Relaxed structures: P6422 TaSi2(0001) on Fm-3m Ag(100)

5 cells of TaSi2(0001) on 12 of Ag(100), with [1-100] along [001]; the film is strained by +2.8% and −1.1% in the plane and −0.1% along its normal. The learned potential PET-MAD placed the film on the substrate, for up to three pairs of terminations. DFT then relaxed up to 6 Å on each side of the interface, with the rest of the substrate held and the rest of the film rigid, and the same atoms of each slab alone.

The interface (72 Ag, 60 Si and 30 Ta atoms), relaxed in r2SCAN+rVV10:
162
Lattice="5.7737 5.7737 0 -11.5475 5.7737 0 0 0 38.4" pbc="T T F"
Ag -1.446 1.445 7.514
Ag 1.441 1.445 7.514
Ag -7.22 4.332 7.514
Ag -4.333 4.332 7.514
Ag -1.446 4.332 7.514
Ag 1.441 4.332 7.514
Ag 4.328 4.332 7.514
Ag -7.22 7.219 7.514
Ag -4.333 7.219 7.514
Ag -1.446 7.219 7.514
Ag 1.441 7.219 7.514
Ag -4.333 10.106 7.514
Ag -2.889 2.887 9.522
Ag -0.002 2.887 9.522
Ag 2.885 2.887 9.522
Ag -8.662 5.774 9.522
Ag -5.775 5.774 9.522
Ag -2.889 5.774 9.522
Ag -0.002 5.774 9.522
Ag 2.885 5.774 9.522
Ag 5.772 5.774 9.522
Ag -5.775 8.661 9.522
Ag -2.889 8.661 9.522
Ag -0.002 8.661 9.522
Ag -1.443 1.445 11.568
Ag 1.444 1.445 11.568
Ag -7.216 4.332 11.568
Ag -4.33 4.332 11.568
Ag -1.443 4.332 11.568
Ag 1.444 4.332 11.568
Ag 4.331 4.332 11.568
Ag -7.216 7.219 11.568
Ag -4.33 7.219 11.568
Ag -1.443 7.219 11.568
Ag 1.444 7.219 11.568
Ag -4.33 10.106 11.568
Ag -2.857 2.86 13.586
Ag 0.036 2.871 13.616
Ag 2.898 2.9 13.649
Ag 2.907 5.748 13.644
Ag -8.693 5.796 13.617
Ag -5.803 5.808 13.588
Ag -2.865 5.785 13.583
Ag 0.028 5.753 13.592
Ag 5.767 5.766 13.648
Ag -5.791 8.691 13.647
Ag -2.915 8.688 13.596
Ag -0.023 8.657 13.583
Ag -4.331 4.335 15.479
Ag -7.279 4.337 15.605
Ag -1.38 4.334 15.601
Ag -1.443 7.221 15.604
Ag 1.414 7.182 15.598
Ag -4.301 7.26 15.606
Ag 1.447 1.448 15.675
Ag -1.432 1.455 15.673
Ag 1.449 4.316 15.742
Ag -7.225 7.213 15.683
Ag -4.336 10.128 15.746
Ag 4.331 4.335 15.768
Ag -2.995 2.967 17.455
Ag -5.661 5.696 17.467
Ag -2.779 5.779 17.62
Ag -0.099 8.659 17.617
Ag 0.051 0.118 17.677
Ag 0.015 5.824 17.725
Ag -8.716 8.564 17.68
Ag -2.896 8.625 17.722
Ag 2.831 5.854 17.798
Ag -5.719 8.594 17.805
Ag -0.166 3.023 17.949
Ag -8.498 5.661 17.953
Si -0.024 1.528 19.985
Si -5.141 3.35 19.981
Si -0.573 4.688 20.011
Si -3.533 5.358 19.984
Si 1.23 6.54 20.026
Si -8.649 7.17 19.986
Si -4.128 7.934 20.03
Si -2.33 9.78 20.008
Ta -2.543 2.505 20.143
Ta 1.999 3.909 20.14
Si 3.99 5.612 20.066
Ta -6.131 6.2 20.146
Ta -1.45 7.235 20.072
Si -6.891 8.862 20.068
Ta -4.899 10.561 20.141
Ta 1.436 1.463 22.221
Si -1.177 2.292 22.235
Si -3.981 2.948 22.224
Ta -6.632 3.779 22.2
Si 0.604 4.099 22.228
Ta -2.042 4.923 22.201
Si -4.693 5.753 22.226
Si -7.497 6.408 22.236
Si -0.06 6.914 22.214
Si -2.839 7.56 22.215
Si -3.504 10.376 22.229
Si 3.39 3.453 22.261
Ta 2.597 6.079 22.286
Ta -5.497 8.395 22.288
Si -6.291 11.021 22.261
Ta -0.878 0.892 24.415
Si 0.987 2.842 24.412
Si -1.587 3.558 24.409
Ta -4.337 4.35 24.404
Si 3.04 4.699 24.432
Si -7.088 5.142 24.408
Ta 0.28 5.508 24.402
Si -9.662 5.859 24.413
Si -2.472 6.304 24.401
Si -5.037 7.005 24.426
Si 2.137 7.47 24.424
Ta -7.796 7.809 24.415
Si -0.429 8.171 24.401
Ta -3.181 8.966 24.403
Si -5.941 9.775 24.431
Si 0.057 1.908 26.603
Ta -2.606 2.618 26.625
Si -5.266 3.331 26.604
Ta 2.013 3.772 26.625
Si -8.027 4.218 26.603
Si -0.647 4.486 26.604
Si -3.408 5.372 26.603
Si 3.972 5.641 26.604
Ta -6.07 6.082 26.625
Si 1.211 6.527 26.603
Si -8.73 6.795 26.604
Ta -1.451 7.237 26.625
Si -4.111 7.95 26.604
Si -6.872 8.837 26.603
Ta -4.915 10.701 26.625
Ta 1.435 1.462 28.759
Si -1.216 2.274 28.768
Si -3.993 2.963 28.77
Si 3.403 3.429 28.768
Ta -6.648 3.772 28.759
Si 0.626 4.118 28.77
Ta -2.029 4.927 28.759
Si 5.245 5.272 28.77
Si -4.68 5.738 28.768
Ta 2.59 6.081 28.759
Si -7.457 6.427 28.77
Si -0.061 6.893 28.768
Si -2.838 7.582 28.77
Ta -5.493 8.391 28.759
Si -3.525 10.357 28.768
Ta -0.873 0.884 30.85
Ta -4.337 4.348 30.85
Ta 0.282 5.503 30.85
Ta -7.801 7.812 30.85
Ta -3.182 8.967 30.85
Si 1.058 2.876 30.96
Si -1.641 3.519 30.956
Si 2.978 4.674 30.956
Si -7.025 5.185 30.96
Si -9.724 5.829 30.956
Si -2.406 6.34 30.96
Si -5.105 6.984 30.956
Si 2.213 7.495 30.96
Si -0.486 8.138 30.956
Si -5.871 9.804 30.96

The strained slab of P6422 TaSi2(0001) alone (60 Si and 30 Ta atoms), relaxed in r2SCAN+rVV10:
90
Lattice="5.7737 5.7737 0 -11.5475 5.7737 0 0 0 24" pbc="T T F"
Si 0.047 1.756 6.455
Si -5.262 3.484 6.455
Si -8.036 4.066 6.455
Si -0.643 4.638 6.455
Si -3.417 5.221 6.455
Si 3.976 5.793 6.455
Si 1.202 6.375 6.455
Si -8.726 6.948 6.455
Si -4.107 8.103 6.455
Si -6.881 8.685 6.455
Ta -2.607 2.62 6.639
Ta 2.012 3.775 6.639
Ta -6.071 6.084 6.639
Ta -1.452 7.239 6.639
Ta -4.917 10.703 6.639
Ta 1.435 1.465 8.735
Si -1.201 2.297 8.699
Si -4.013 2.943 8.699
Si 3.418 3.452 8.699
Ta -6.649 3.775 8.735
Si 0.606 4.098 8.699
Ta -2.03 4.93 8.735
Si 5.225 5.253 8.699
Si -4.665 5.762 8.699
Ta 2.589 6.084 8.735
Si -7.478 6.407 8.699
Si -0.046 6.916 8.699
Si -2.858 7.562 8.699
Ta -5.494 8.394 8.735
Si -3.51 10.381 8.699
Ta -0.875 0.888 10.889
Si 0.99 2.848 10.9
Si -1.586 3.547 10.901
Ta -4.339 4.352 10.889
Si 3.033 4.702 10.901
Si -7.093 5.157 10.9
Ta 0.28 5.507 10.889
Si -9.669 5.857 10.901
Si -2.474 6.312 10.9
Si -5.05 7.012 10.901
Si 2.145 7.467 10.9
Ta -7.804 7.816 10.889
Si -0.431 8.166 10.901
Ta -3.185 8.971 10.889
Si -5.938 9.776 10.9
Si 0.055 1.91 13.086
Ta -2.607 2.619 13.108
Si -5.268 3.333 13.087
Ta 2.012 3.774 13.108
Si -8.028 4.219 13.086
Si -0.649 4.487 13.087
Si -3.409 5.374 13.086
Si 3.97 5.642 13.087
Ta -6.072 6.083 13.108
Si 1.21 6.529 13.086
Si -8.732 6.797 13.087
Ta -1.453 7.238 13.108
Si -4.113 7.952 13.087
Si -6.874 8.838 13.086
Ta -4.917 10.703 13.108
Ta 1.433 1.464 15.242
Ta -6.65 3.774 15.242
Ta -2.031 4.928 15.242
Ta 2.588 6.083 15.242
Ta -5.495 8.393 15.242
Si -1.218 2.276 15.252
Si -3.995 2.965 15.253
Si 3.401 3.43 15.252
Si 0.624 4.119 15.253
Si 5.243 5.274 15.253
Si -4.682 5.74 15.252
Si -7.459 6.429 15.253
Si -0.063 6.895 15.252
Si -2.84 7.584 15.253
Si -3.527 10.359 15.252
Ta -0.875 0.886 17.333
Ta -4.339 4.35 17.333
Ta 0.28 5.505 17.333
Ta -7.803 7.814 17.333
Ta -3.184 8.969 17.333
Si 1.056 2.877 17.443
Si -1.643 3.521 17.439
Si 2.976 4.676 17.439
Si -7.027 5.187 17.443
Si -9.726 5.83 17.439
Si -2.408 6.341 17.443
Si -5.107 6.985 17.439
Si 2.211 7.496 17.443
Si -0.488 8.14 17.439
Si -5.872 9.806 17.443
